Relaxed structures: GaAs0.5625Sb0.4375/InP on In0.0625Ga0.9375As(001)

Each layer is strained to the substrate's lattice, and an alloy is one quasirandom cell.

Bulk GaAs0.5625Sb0.4375, strained in its (001) plane (9 As, 16 Ga and 7 Sb atoms), relaxed in r2SCAN+rVV10:
32
Lattice="8.0299 0 0 0 8.0299 0 0 0 11.9976" pbc="T T T"
Ga 0.106 0.106 0.74
Ga 0.023 3.921 0.832
Ga 4.006 4.01 0.943
Ga 3.897 8.027 0.856
As 1.963 0.034 2.303
Sb 6.052 0.02 2.287
As 1.978 3.985 2.305
As 6.062 3.972 2.311
Ga 1.915 6.022 3.655
Ga 1.999 2.012 3.755
Ga 6.135 5.928 3.771
Ga 6.022 2.078 3.869
As 0.041 2.021 5.222
As 3.966 2.024 5.222
As 0.056 6.007 5.219
Sb 3.981 6.011 5.227
Ga 0.077 0.002 6.623
Ga 0.096 4.012 6.639
Ga 3.925 0.11 6.726
Ga 3.908 3.909 6.745
As 1.968 0.037 8.183
Sb 6.049 0.042 8.209
As 1.967 3.981 8.186
Sb 6.05 3.978 8.206
Ga 2 6.011 9.548
Ga 1.917 2.025 9.661
Ga 6.012 6.026 9.755
Ga 6.141 2.01 9.874
As 0.074 2.035 11.276
Sb 3.971 2.026 11.277
Sb 0.053 6.008 11.263
Sb 3.948 5.999 11.273

A superlattice of the two layers (15 As, 24 Ga, 24 In, 24 P and 9 Sb atoms), relaxed in r2SCAN:
96
Lattice="8.0299 0 0 0 8.0299 0 0 0 36.3299" pbc="T T T"
Ga 0.065 0.026 0.749
Ga 8.025 3.991 0.829
Ga 3.939 8.026 0.783
Ga 4.018 4.014 0.862
As 1.988 0.016 2.241
Sb 6.033 0.005 2.307
As 1.992 4 2.252
As 6.039 3.987 2.3
Ga 1.95 6.023 3.627
Ga 2.003 2.01 3.693
Ga 6.022 2.085 3.85
Ga 6.12 5.917 3.781
As 0.052 2.022 5.189
As 3.957 2.026 5.197
As 0.073 6.005 5.188
Sb 3.98 6.009 5.242
Ga 0.078 0.002 6.599
Ga 0.1 4.012 6.621
Ga 3.92 0.119 6.717
Ga 3.905 3.9 6.742
As 1.964 0.037 8.173
Sb 6.051 0.044 8.197
As 1.964 3.976 8.18
Sb 6.054 3.975 8.199
Ga 2 6.009 9.54
Ga 1.922 2.02 9.658
Ga 6.013 6.026 9.752
Ga 6.146 2.008 9.874
As 0.084 2.034 11.276
Sb 3.972 2.022 11.282
Sb 0.058 6.01 11.264
Sb 3.943 5.998 11.275
Ga 0.114 0.109 12.745
Ga 0.034 3.919 12.833
Ga 3.998 4.008 12.95
Ga 3.887 8.025 12.866
As 1.958 0.038 14.335
Sb 6.055 0.022 14.279
As 1.975 3.98 14.335
As 6.066 3.961 14.295
Ga 6.151 5.919 15.743
Ga 1.899 6.02 15.695
Ga 2.004 2.014 15.817
Ga 6.018 2.076 15.867
As 0.008 2.026 17.244
As 0.021 6 17.239
Sb 4.013 6.009 17.19
As 4 2.033 17.25
In 8.025 0.002 18.878
In 0.02 4.01 18.917
In 4.022 0.068 18.956
In 3.994 3.96 18.994
P 1.987 0.013 20.451
P 6.045 0.015 20.46
P 1.985 4.002 20.502
P 6.042 4.004 20.465
In 1.988 1.994 22.026
In 6.043 2.009 22.017
In 2.005 6.036 21.999
In 6.023 6.025 21.99
P 4.018 2.005 23.533
P 4.017 6.027 23.53
P 8.027 6.027 23.536
P 8.028 2.006 23.571
In 4.016 0.001 25.073
In 0 4.026 25.083
In 4.014 4.017 25.068
In 8.028 8.022 25.088
P 2.01 0 26.613
P 6.018 -0.001 26.612
P 2.011 4.019 26.613
P 6.018 4.019 26.612
In 2.007 2.009 28.148
In 6.02 2.007 28.145
In 6.021 6.026 28.147
In 2.007 6.024 28.151
P 4.016 2.004 29.684
P 8.026 2.004 29.682
P 4.016 6.029 29.68
P 8.026 6.028 29.684
In 0.001 0.001 31.229
In 4.025 4.02 31.205
In 8.016 4.015 31.21
In 4.012 8.028 31.224
P 2.009 4.021 32.718
P 6.017 4.021 32.759
P 2.009 8.025 32.768
P 6.018 8.025 32.764
In 2.023 2.034 34.262
In 6.008 2.009 34.288
In 2.003 5.995 34.282
In 6.021 6.022 34.307
P 0.013 2.028 35.799
P 4.003 2.024 35.847
P 0.009 6.005 35.846
P 4 6.001 35.847
